Relaxed structures: Pbam Ca2SnO4(010) on Cmc21 Mg2PN3(100)

3 cells of Ca2SnO4(010) on 2 of Mg2PN3(100), with [100] along [010]; the film is strained by −1.9% and −4.4% in the plane and +3.3% along its normal. The learned potential PET-MAD placed the film on the substrate, for up to three pairs of terminations. DFT then relaxed up to 6 Å on each side of the interface, with the rest of the substrate held and the rest of the film rigid, and the same atoms of each slab alone.

The interface (24 Ca, 32 Mg, 48 N, 48 O, 16 P and 12 Sn atoms), relaxed in r2SCAN+rVV10:
180
Lattice="0 5.6369 0 -9.3732 0 0 0 0 51.2" pbc="T T F"
Mg -6.992 1.897 6.605
Mg -2.306 1.897 6.605
Mg -9.336 3.744 6.606
Mg -4.649 3.744 6.606
N -4.902 1.73 6.709
N -0.215 1.73 6.709
N -7.245 3.909 6.711
N -2.558 3.909 6.711
N -7.603 0.615 8.1
N -2.916 0.615 8.1
P -9.27 0.933 8.076
P -4.583 0.933 8.076
P -6.926 4.706 8.078
P -2.24 4.706 8.078
N -5.26 5.025 8.101
N -0.573 5.025 8.101
N -4.918 1.713 9.465
N -0.231 1.713 9.465
N -7.262 3.925 9.466
N -2.575 3.925 9.466
Mg -7.039 1.876 9.694
Mg -2.352 1.876 9.694
Mg -4.696 3.761 9.692
Mg -0.009 3.761 9.692
Mg -4.694 0.936 11.367
Mg -0.007 0.936 11.367
Mg -7.037 4.701 11.367
Mg -2.35 4.701 11.367
N -7.266 1.11 11.59
N -2.58 1.11 11.59
N -4.923 4.527 11.59
N -0.237 4.527 11.59
P -6.929 1.905 12.953
P -2.243 1.905 12.953
N -5.267 2.199 12.953
N -0.58 2.199 12.953
N -7.61 3.438 12.953
N -2.923 3.438 12.953
P -9.273 3.732 12.953
P -4.586 3.732 12.953
N -7.266 1.11 14.316
N -2.58 1.11 14.316
N -4.923 4.527 14.316
N -0.237 4.527 14.316
Mg -4.694 0.936 14.538
Mg -0.007 0.936 14.538
Mg -7.037 4.701 14.538
Mg -2.35 4.701 14.538
Mg -7.037 1.882 16.217
Mg -2.35 1.882 16.217
Mg -4.694 3.755 16.217
Mg -0.007 3.755 16.217
N -4.923 1.709 16.439
N -0.237 1.709 16.439
N -7.266 3.928 16.439
N -2.58 3.928 16.439
N -7.61 0.62 17.802
N -2.923 0.62 17.802
P -9.273 0.913 17.802
P -4.586 0.913 17.802
P -6.929 4.724 17.802
P -2.243 4.724 17.802
N -5.267 5.017 17.802
N -0.58 5.017 17.802
N -4.923 1.709 19.165
N -0.237 1.709 19.165
N -7.266 3.928 19.165
N -2.58 3.928 19.165
Mg -6.989 1.906 19.311
Mg -2.38 1.872 19.366
Mg -9.369 3.749 19.416
Mg -4.736 3.762 19.445
Mg -9.223 0.916 20.986
Mg -2.305 4.674 21.035
Mg -4.81 0.894 21.114
N -2.7 1.021 21.175
N -7.122 1.164 21.169
Mg -7.119 4.661 21.219
N -5.061 4.443 21.434
N -0.161 4.575 21.419
N -0.593 2.138 22.393
P -2.22 1.799 22.487
N -2.971 3.315 22.539
P -6.978 1.815 22.637
P -9.297 3.61 22.729
N -7.635 3.358 22.837
P -4.622 3.631 22.753
N -5.305 2.097 22.922
N -7.614 0.891 23.75
N -2.335 0.966 23.844
Mg -2.473 4.646 23.945
Mg -0.226 0.602 24.096
N -0.451 4.13 24.195
N -4.684 4.455 24.234
Mg -4.208 1.049 24.597
Mg -6.561 5.343 24.849
Ca -7.699 2.643 25.308
O -5.848 1.284 25.901
O -9.313 1.327 25.961
Ca -1.365 3.003 26.143
O -3.182 1.8 26.265
Ca -4.843 3.243 26.433
O -7.095 4.589 26.796
O -1.441 4.926 27.433
O -4.323 4.957 27.596
Sn -6.008 0.498 27.798
Sn -9.242 0.559 27.777
Sn -2.938 0.738 27.959
O -7.612 1.697 28.204
O -1.29 1.922 28.401
O -4.626 1.9 28.544
Ca -7.567 3.604 29.49
O -9.076 5.35 29.612
Ca -1.356 3.797 29.676
O -6.112 5.356 29.692
Ca -4.451 3.814 29.767
O -2.873 5.525 29.835
O -9.13 2.616 30.919
O -6.069 2.612 30.945
Ca -7.596 0.865 31.011
Ca -4.501 0.962 31.02
O -2.892 2.622 30.95
Ca -1.313 0.952 31.058
O -7.593 4.692 32.375
O -4.468 4.692 32.375
O -1.344 4.692 32.375
Sn -9.155 3.37 32.831
Sn -6.031 3.37 32.831
Sn -2.906 3.37 32.831
O -7.593 2.048 33.288
O -4.468 2.048 33.288
O -1.344 2.048 33.288
Ca -7.593 0.18 34.627
Ca -4.468 0.18 34.627
Ca -1.344 0.18 34.627
O -9.155 4.124 34.735
O -6.031 4.124 34.735
O -2.906 4.124 34.735
O -9.155 1.306 35.927
O -6.03 1.306 35.927
O -2.906 1.306 35.927
Ca -7.592 2.998 36.036
Ca -4.468 2.998 36.036
Ca -1.343 2.998 36.036
O -7.593 4.867 37.375
O -4.468 4.867 37.375
O -1.344 4.867 37.375
Sn -9.155 0.552 37.831
Sn -6.031 0.552 37.831
Sn -2.906 0.552 37.831
O -7.593 1.874 38.287
O -4.468 1.874 38.287
O -1.344 1.874 38.287
Ca -7.593 3.742 39.626
Ca -4.469 3.742 39.626
Ca -1.344 3.742 39.626
O -9.156 5.432 39.72
O -6.032 5.432 39.72
O -2.907 5.432 39.72
O -9.155 2.607 40.925
O -6.031 2.607 40.925
O -2.906 2.607 40.925
Ca -7.592 0.926 40.999
Ca -4.468 0.926 40.999
Ca -1.343 0.926 40.999
O -7.594 4.66 42.292
O -4.469 4.66 42.292
O -1.345 4.66 42.292
Sn -9.155 3.348 42.834
Sn -6.031 3.348 42.834
Sn -2.907 3.348 42.834
O -7.593 1.998 43.25
O -4.469 1.998 43.25
O -1.345 1.998 43.25
Ca -7.596 0.065 44.417
Ca -4.471 0.065 44.417
Ca -1.347 0.065 44.417
O -9.158 4.288 44.627
O -6.034 4.288 44.627
O -2.909 4.288 44.627

The strained slab of Pbam Ca2SnO4(010) alone (24 Ca, 48 O and 12 Sn atoms), relaxed in r2SCAN+rVV10:
84
Lattice="0 5.6369 0 -9.3732 0 0 0 0 32" pbc="T T F"
O -9.156 1.476 6.692
O -6.031 1.476 6.692
O -2.907 1.476 6.693
Ca -7.594 2.888 6.917
Ca -4.469 2.888 6.918
Ca -1.345 2.888 6.919
O -7.593 4.826 8.067
O -4.469 4.827 8.068
O -1.345 4.827 8.068
Sn -9.155 0.532 8.486
Sn -6.031 0.532 8.485
Sn -2.907 0.532 8.486
O -7.593 1.846 9.03
O -4.469 1.846 9.03
O -1.345 1.846 9.03
Ca -7.593 3.743 10.339
Ca -4.469 3.744 10.34
Ca -1.344 3.744 10.34
O -9.155 5.427 10.397
O -6.031 5.427 10.397
O -2.906 5.427 10.397
O -9.155 2.611 11.609
O -6.031 2.611 11.609
O -2.906 2.611 11.609
Ca -7.593 0.92 11.696
Ca -4.469 0.921 11.696
Ca -1.344 0.921 11.696
O -7.593 4.685 13.045
O -4.468 4.685 13.045
O -1.344 4.685 13.045
Sn -9.155 3.363 13.501
Sn -6.03 3.363 13.501
Sn -2.906 3.363 13.501
O -7.593 2.042 13.957
O -4.468 2.042 13.957
O -1.344 2.042 13.957
Ca -7.592 0.173 15.296
Ca -4.468 0.173 15.296
Ca -1.344 0.173 15.296
O -9.155 4.117 15.405
O -6.03 4.117 15.405
O -2.906 4.117 15.405
O -9.155 1.299 16.597
O -6.03 1.299 16.597
O -2.906 1.299 16.597
Ca -7.592 2.991 16.705
Ca -4.468 2.991 16.705
Ca -1.343 2.991 16.705
O -7.593 4.86 18.044
O -4.468 4.86 18.044
O -1.344 4.86 18.044
Sn -9.155 0.545 18.501
Sn -6.03 0.545 18.501
Sn -2.906 0.545 18.501
O -7.593 1.867 18.957
O -4.468 1.867 18.957
O -1.344 1.867 18.957
Ca -7.593 3.735 20.296
Ca -4.468 3.735 20.296
Ca -1.344 3.735 20.296
O -9.156 5.426 20.389
O -6.032 5.426 20.389
O -2.907 5.426 20.389
O -9.155 2.601 21.594
O -6.031 2.601 21.594
O -2.906 2.601 21.594
Ca -7.592 0.919 21.669
Ca -4.467 0.919 21.669
Ca -1.343 0.919 21.669
O -7.594 4.653 22.961
O -4.469 4.653 22.961
O -1.345 4.653 22.961
Sn -9.155 3.341 23.503
Sn -6.031 3.341 23.503
Sn -2.906 3.341 23.503
O -7.593 1.992 23.919
O -4.469 1.992 23.919
O -1.344 1.992 23.919
Ca -7.596 0.059 25.087
Ca -4.471 0.059 25.087
Ca -1.347 0.059 25.087
O -9.158 4.281 25.297
O -6.034 4.281 25.297
O -2.909 4.281 25.297

The interface (24 Ca, 32 Mg, 48 N, 48 O, 16 P and 12 Sn atoms), relaxed in r2SCAN+rVV10:
180
Lattice="0 5.6369 0 -9.3732 0 0 0 0 51.2" pbc="T T F"
Mg -6.992 1.897 6.579
Mg -2.306 1.897 6.579
Mg -9.336 3.744 6.58
Mg -4.649 3.744 6.58
N -4.902 1.73 6.683
N -0.215 1.73 6.683
N -7.245 3.909 6.684
N -2.558 3.909 6.684
P -9.27 0.933 8.049
P -4.583 0.933 8.049
N -7.603 0.615 8.074
N -2.916 0.615 8.074
P -6.926 4.706 8.051
P -2.24 4.706 8.051
N -5.26 5.025 8.074
N -0.573 5.025 8.074
N -4.918 1.713 9.439
N -0.231 1.713 9.439
N -7.262 3.925 9.439
N -2.575 3.925 9.439
Mg -7.039 1.876 9.667
Mg -2.352 1.876 9.667
Mg -4.696 3.761 9.665
Mg -0.009 3.761 9.665
Mg -4.694 0.936 11.341
Mg -0.007 0.936 11.341
Mg -7.037 4.701 11.341
Mg -2.35 4.701 11.341
N -7.266 1.11 11.563
N -2.58 1.11 11.563
N -4.923 4.527 11.563
N -0.237 4.527 11.563
P -6.929 1.905 12.926
P -2.243 1.905 12.926
N -5.267 2.199 12.926
N -0.58 2.199 12.926
N -7.61 3.438 12.926
N -2.923 3.438 12.926
P -9.273 3.732 12.926
P -4.586 3.732 12.926
N -7.266 1.11 14.289
N -2.58 1.11 14.289
N -4.923 4.527 14.289
N -0.237 4.527 14.289
Mg -4.694 0.936 14.512
Mg -0.007 0.936 14.512
Mg -7.037 4.701 14.512
Mg -2.35 4.701 14.512
Mg -7.037 1.882 16.19
Mg -2.35 1.882 16.19
Mg -4.694 3.755 16.19
Mg -0.007 3.755 16.19
N -4.923 1.709 16.413
N -0.237 1.709 16.413
N -7.266 3.928 16.413
N -2.58 3.928 16.413
N -7.61 0.62 17.776
N -2.923 0.62 17.776
P -9.273 0.913 17.776
P -4.586 0.913 17.776
P -6.929 4.724 17.776
P -2.243 4.724 17.776
N -5.267 5.017 17.776
N -0.58 5.017 17.776
N -4.923 1.709 19.139
N -0.237 1.709 19.139
N -7.266 3.928 19.139
N -2.58 3.928 19.139
Mg -9.332 3.727 19.297
Mg -4.726 3.769 19.35
Mg -7.076 1.876 19.413
Mg -2.341 1.887 19.39
Mg -4.617 0.949 20.992
Mg -2.168 4.693 20.978
Mg -7.184 4.739 21.093
Mg -0.115 0.961 21.157
N -0.082 4.408 21.191
N -5.063 4.623 21.165
N -2.48 1.03 21.386
N -7.439 1.215 21.385
N -2.942 3.446 22.316
P -4.55 3.807 22.442
N -5.316 2.302 22.47
P -6.96 2.018 22.695
P -2.281 1.988 22.719
P -9.359 3.747 22.679
N -0.592 2.171 22.869
N -7.659 3.543 22.954
N -4.679 4.599 23.829
N -0.699 4.635 23.756
Mg -4.812 0.977 23.909
N -7.026 1.184 24.14
N -2.848 1.514 24.173
Mg -2.609 5.053 24.152
Mg -6.599 4.793 24.433
Mg -8.988 0.451 24.451
Ca -1.027 3.078 25.726
Ca -4.117 3.041 26.024
O -8.678 4.756 26.031
O -2.571 4.604 26.11
Ca -7.304 2.843 26.216
O -5.83 4.522 26.259
O -8.93 1.754 27.216
O -5.69 1.704 27.285
O -2.59 1.761 27.276
Ca -4.151 0.026 27.434
Ca -1.048 0.025 27.433
Ca -7.279 5.634 27.522
O -7.308 3.725 28.754
O -4.174 3.792 28.766
O -1.025 3.814 28.792
Sn -5.716 2.446 29.203
Sn -8.881 2.451 29.195
Sn -2.598 2.474 29.168
O -7.308 1.124 29.64
O -4.16 1.131 29.649
O -1.041 1.129 29.639
Ca -7.299 4.882 31.002
Ca -4.166 4.889 30.986
Ca -1.046 4.888 30.99
O -8.855 3.189 31.105
O -5.735 3.194 31.099
O -2.607 3.189 31.089
O -8.857 0.377 32.28
O -5.733 0.377 32.28
O -2.608 0.377 32.28
Ca -7.295 2.069 32.388
Ca -4.17 2.069 32.388
Ca -1.046 2.069 32.388
O -7.295 3.938 33.727
O -4.171 3.938 33.727
O -1.046 3.938 33.727
Sn -8.857 5.26 34.184
Sn -5.733 5.26 34.184
Sn -2.608 5.26 34.184
O -7.295 0.945 34.64
O -4.171 0.945 34.64
O -1.046 0.945 34.64
Ca -7.295 2.813 35.979
Ca -4.171 2.813 35.979
Ca -1.046 2.813 35.979
O -8.857 4.506 36.087
O -5.733 4.506 36.087
O -2.609 4.506 36.087
O -8.858 1.688 37.28
O -5.733 1.688 37.28
O -2.609 1.688 37.28
Ca -7.295 5.632 37.389
Ca -4.171 5.632 37.389
Ca -1.046 5.632 37.389
O -7.295 3.763 38.728
O -4.171 3.763 38.728
O -1.046 3.763 38.728
Sn -8.857 2.442 39.184
Sn -5.733 2.442 39.184
Sn -2.608 2.442 39.184
O -7.295 1.116 39.601
O -4.171 1.116 39.601
O -1.046 1.116 39.601
Ca -7.296 4.882 40.908
Ca -4.171 4.882 40.908
Ca -1.047 4.882 40.908
O -8.859 3.184 41.094
O -5.735 3.184 41.094
O -2.61 3.184 41.094
O -8.859 0.384 42.188
O -5.734 0.384 42.188
O -2.61 0.384 42.188
Ca -7.295 2.069 42.446
Ca -4.17 2.069 42.446
Ca -1.046 2.069 42.446
O -7.294 3.92 43.74
O -4.17 3.92 43.74
O -1.046 3.92 43.74
Sn -8.857 5.239 44.047
Sn -5.733 5.239 44.047
Sn -2.608 5.239 44.047
O -7.295 0.757 44.658
O -4.17 0.757 44.658
O -1.046 0.757 44.658

The strained slab of Pbam Ca2SnO4(010) alone (24 Ca, 48 O and 12 Sn atoms), relaxed in r2SCAN+rVV10:
84
Lattice="0 5.6369 0 -9.3732 0 0 0 0 32" pbc="T T F"
Ca -7.298 3.059 6.779
Ca -4.173 3.059 6.779
Ca -1.049 3.059 6.779
O -8.86 4.561 6.766
O -5.735 4.561 6.766
O -2.611 4.561 6.766
O -8.86 1.734 7.855
O -5.735 1.734 7.855
O -2.611 1.734 7.855
Ca -7.298 0.024 7.994
Ca -4.173 0.024 7.994
Ca -1.049 0.024 7.994
O -7.298 3.754 9.336
O -4.173 3.754 9.336
O -1.049 3.754 9.336
Sn -8.86 2.437 9.787
Sn -5.736 2.437 9.787
Sn -2.611 2.437 9.787
O -7.298 1.115 10.233
O -4.173 1.115 10.233
O -1.049 1.115 10.233
Ca -7.298 4.876 11.572
Ca -4.174 4.876 11.572
Ca -1.049 4.876 11.572
O -8.86 3.181 11.687
O -5.736 3.181 11.687
O -2.611 3.181 11.687
O -8.86 0.361 12.867
O -5.736 0.361 12.867
O -2.612 0.361 12.867
Ca -7.298 2.054 12.976
Ca -4.173 2.054 12.976
Ca -1.049 2.054 12.976
O -7.298 3.922 14.315
O -4.174 3.922 14.315
O -1.05 3.922 14.315
Sn -8.861 5.244 14.771
Sn -5.736 5.244 14.771
Sn -2.612 5.244 14.771
O -7.298 0.929 15.227
O -4.174 0.929 15.227
O -1.05 0.929 15.227
Ca -7.298 2.797 16.566
Ca -4.174 2.797 16.566
Ca -1.05 2.797 16.566
O -8.861 4.49 16.675
O -5.736 4.49 16.675
O -2.612 4.49 16.675
O -8.861 1.672 17.867
O -5.736 1.672 17.867
O -2.612 1.672 17.867
Ca -7.298 5.616 17.976
Ca -4.174 5.616 17.976
Ca -1.05 5.616 17.976
O -7.298 3.748 19.315
O -4.174 3.748 19.315
O -1.05 3.748 19.315
Sn -8.861 2.426 19.771
Sn -5.736 2.426 19.771
Sn -2.612 2.426 19.771
O -7.298 1.1 20.189
O -4.174 1.1 20.189
O -1.05 1.1 20.189
Ca -7.299 4.866 21.495
Ca -4.175 4.866 21.495
Ca -1.05 4.866 21.495
O -8.862 3.169 21.681
O -5.738 3.169 21.681
O -2.614 3.169 21.681
O -8.862 0.368 22.776
O -5.737 0.368 22.776
O -2.613 0.368 22.776
Ca -7.298 2.053 23.033
Ca -4.174 2.053 23.033
Ca -1.049 2.053 23.033
O -7.298 3.904 24.327
O -4.173 3.904 24.327
O -1.049 3.904 24.327
Sn -8.861 5.223 24.635
Sn -5.736 5.223 24.635
Sn -2.612 5.223 24.635
O -7.298 0.741 25.245
O -4.173 0.741 25.245
O -1.049 0.741 25.245

The interface (24 Ca, 32 Mg, 48 N, 48 O, 16 P and 12 Sn atoms), relaxed in r2SCAN+rVV10:
180
Lattice="0 5.6369 0 -9.3732 0 0 0 0 51.2" pbc="T T F"
Mg -6.992 1.897 6.777
Mg -2.306 1.897 6.777
Mg -9.336 3.744 6.778
Mg -4.649 3.744 6.778
N -4.902 1.73 6.881
N -0.215 1.73 6.881
N -7.245 3.909 6.882
N -2.558 3.909 6.882
P -9.27 0.933 8.248
P -4.583 0.933 8.248
P -6.926 4.706 8.249
P -2.24 4.706 8.249
N -7.603 0.615 8.272
N -2.916 0.615 8.272
N -5.26 5.025 8.272
N -0.573 5.025 8.272
N -4.918 1.713 9.637
N -0.231 1.713 9.637
N -7.262 3.925 9.637
N -2.575 3.925 9.637
Mg -7.039 1.876 9.866
Mg -2.352 1.876 9.866
Mg -4.696 3.761 9.864
Mg -0.009 3.761 9.864
Mg -4.694 0.936 11.539
Mg -0.007 0.936 11.539
Mg -7.037 4.701 11.539
Mg -2.35 4.701 11.539
N -7.266 1.11 11.761
N -2.58 1.11 11.761
N -4.923 4.527 11.761
N -0.237 4.527 11.761
P -6.929 1.905 13.124
P -2.243 1.905 13.124
N -5.267 2.199 13.124
N -0.58 2.199 13.124
N -7.61 3.438 13.124
N -2.923 3.438 13.124
P -9.273 3.732 13.124
P -4.586 3.732 13.124
N -7.266 1.11 14.487
N -2.58 1.11 14.487
N -4.923 4.527 14.487
N -0.237 4.527 14.487
Mg -4.694 0.936 14.71
Mg -0.007 0.936 14.71
Mg -7.037 4.701 14.71
Mg -2.35 4.701 14.71
Mg -7.037 1.882 16.389
Mg -2.35 1.882 16.389
Mg -4.694 3.755 16.389
Mg -0.007 3.755 16.389
N -4.923 1.709 16.611
N -0.237 1.709 16.611
N -7.266 3.928 16.611
N -2.58 3.928 16.611
N -7.61 0.62 17.974
N -2.923 0.62 17.974
P -9.273 0.913 17.974
P -4.586 0.913 17.974
P -6.929 4.724 17.974
P -2.243 4.724 17.974
N -5.267 5.017 17.974
N -0.58 5.017 17.974
N -4.923 1.709 19.337
N -0.237 1.709 19.337
N -7.266 3.928 19.337
N -2.58 3.928 19.337
Mg -7.041 1.881 19.526
Mg -2.326 1.904 19.469
Mg -9.354 3.73 19.585
Mg -4.752 3.762 19.612
Mg -4.574 0.861 21.208
Mg -0.118 0.904 21.224
Mg -2.266 4.621 21.25
N -2.418 1.026 21.252
N -7.424 1.158 21.346
Mg -7.188 4.689 21.385
N -5.047 4.525 21.602
N -0.158 4.383 21.658
P -2.313 1.715 22.72
N -5.34 2.098 22.718
N -2.937 3.28 22.659
P -6.978 1.726 22.766
P -4.566 3.558 22.8
N -0.645 1.979 22.981
P -9.355 3.509 23.038
N -7.688 3.224 23.19
N -2.981 0.823 23.794
N -7.165 0.651 23.929
Mg -4.911 0.834 24.346
N -4.714 4.192 24.339
Mg -2.568 4.675 24.347
Mg -9.181 0.646 24.42
N -0.521 4.271 24.412
Mg -6.713 4.503 24.477
O -8.944 1.71 26.086
O -5.664 1.753 26.053
O -2.613 2.074 26.069
Sn -4.239 3.257 26.334
Sn -1.017 3.25 26.374
O -2.654 4.648 26.535
Sn -7.349 2.823 26.657
O -6.032 4.375 26.666
O -8.758 4.266 27.074
Ca -2.651 0.771 28.059
Ca -5.732 0.562 28.174
Ca -8.937 0.59 28.262
O -1.081 2.416 28.325
O -4.252 2.488 28.283
O -7.293 2.179 28.508
O -7.309 5.113 29.527
O -4.197 5.189 29.48
O -1.121 5.177 29.498
Ca -8.911 3.453 29.641
Ca -2.649 3.476 29.641
Ca -5.751 3.43 29.719
O -8.898 1.577 30.965
O -5.766 1.582 31.004
O -2.654 1.601 30.984
Sn -7.334 0.264 31.412
Sn -4.21 0.264 31.412
Sn -1.086 0.264 31.412
O -8.897 4.579 31.869
O -5.772 4.579 31.869
O -2.648 4.579 31.869
Ca -8.896 2.711 33.207
Ca -5.772 2.711 33.207
Ca -2.648 2.711 33.207
O -7.334 1.018 33.316
O -4.21 1.018 33.316
O -1.086 1.018 33.316
O -7.334 3.837 34.508
O -4.21 3.837 34.508
O -1.085 3.837 34.508
Ca -8.896 5.529 34.616
Ca -5.772 5.529 34.616
Ca -2.647 5.529 34.616
O -8.897 1.761 35.955
O -5.772 1.761 35.955
O -2.648 1.761 35.955
Sn -7.334 3.083 36.412
Sn -4.21 3.083 36.412
Sn -1.085 3.083 36.412
O -8.897 4.405 36.868
O -5.772 4.405 36.868
O -2.648 4.405 36.868
Ca -8.897 0.636 38.207
Ca -5.772 0.636 38.207
Ca -2.648 0.636 38.207
O -7.335 2.329 38.316
O -4.21 2.329 38.316
O -1.086 2.329 38.316
O -7.335 5.147 39.508
O -4.21 5.147 39.508
O -1.086 5.147 39.508
Ca -8.897 3.454 39.617
Ca -5.772 3.454 39.617
Ca -2.648 3.454 39.617
O -8.896 1.573 40.948
O -5.771 1.573 40.948
O -2.647 1.573 40.948
Sn -7.334 0.252 41.407
Sn -4.21 0.252 41.407
Sn -1.085 0.252 41.407
O -8.896 4.569 41.839
O -5.772 4.569 41.839
O -2.648 4.569 41.839
Ca -8.896 2.671 43.193
Ca -5.772 2.671 43.193
Ca -2.647 2.671 43.193
O -7.335 0.958 43.333
O -4.211 0.958 43.333
O -1.087 0.958 43.333
O -7.335 3.774 44.418
O -4.21 3.774 44.418
O -1.086 3.774 44.418
Ca -8.896 5.272 44.438
Ca -5.772 5.272 44.438
Ca -2.647 5.272 44.438

The strained slab of Pbam Ca2SnO4(010) alone (24 Ca, 48 O and 12 Sn atoms), relaxed in r2SCAN+rVV10:
84
Lattice="0 5.6369 0 -9.3732 0 0 0 0 32" pbc="T T F"
O -8.91 1.946 6.757
O -5.785 1.945 6.758
O -2.661 1.946 6.758
Sn -7.348 3.104 7.347
Sn -4.223 3.104 7.347
Sn -1.099 3.104 7.347
O -8.91 4.418 7.669
O -5.785 4.418 7.667
O -2.661 4.418 7.669
Ca -8.91 0.635 8.96
Ca -5.785 0.634 8.958
Ca -2.661 0.635 8.959
O -7.348 2.323 9.207
O -4.223 2.323 9.207
O -1.099 2.323 9.207
O -7.348 5.158 10.31
O -4.224 5.158 10.31
O -1.099 5.158 10.31
Ca -8.91 3.458 10.487
Ca -5.786 3.458 10.488
Ca -2.661 3.458 10.488
O -8.91 1.591 11.799
O -5.786 1.591 11.8
O -2.661 1.591 11.799
Sn -7.348 0.267 12.22
Sn -4.223 0.267 12.22
Sn -1.099 0.267 12.22
O -8.91 4.582 12.677
O -5.786 4.582 12.677
O -2.661 4.582 12.677
Ca -8.91 2.713 14.016
Ca -5.785 2.713 14.016
Ca -2.661 2.713 14.016
O -7.348 1.02 14.124
O -4.223 1.02 14.124
O -1.099 1.02 14.124
O -7.348 3.839 15.316
O -4.223 3.839 15.316
O -1.099 3.839 15.316
Ca -8.909 5.531 15.425
Ca -5.785 5.531 15.425
Ca -2.661 5.531 15.425
O -8.91 1.763 16.764
O -5.786 1.763 16.764
O -2.661 1.763 16.764
Sn -7.348 3.085 17.22
Sn -4.223 3.085 17.22
Sn -1.099 3.085 17.22
O -8.91 4.407 17.676
O -5.786 4.407 17.676
O -2.661 4.407 17.676
Ca -8.91 0.638 19.015
Ca -5.786 0.638 19.015
Ca -2.661 0.638 19.015
O -7.348 2.331 19.124
O -4.224 2.331 19.124
O -1.099 2.331 19.124
O -7.348 5.15 20.317
O -4.224 5.15 20.317
O -1.099 5.15 20.317
Ca -8.91 3.457 20.425
Ca -5.786 3.457 20.425
Ca -2.661 3.457 20.425
O -8.909 1.575 21.757
O -5.785 1.575 21.757
O -2.66 1.575 21.757
Sn -7.348 0.254 22.216
Sn -4.223 0.254 22.216
Sn -1.099 0.254 22.216
O -8.91 4.572 22.647
O -5.785 4.572 22.647
O -2.661 4.572 22.647
Ca -8.91 2.673 24.002
Ca -5.785 2.673 24.002
Ca -2.661 2.673 24.002
O -7.349 0.96 24.141
O -4.224 0.96 24.141
O -1.1 0.96 24.141
O -7.348 3.776 25.227
O -4.224 3.776 25.227
O -1.099 3.776 25.227
Ca -8.909 5.275 25.247
Ca -5.785 5.275 25.247
Ca -2.661 5.275 25.247
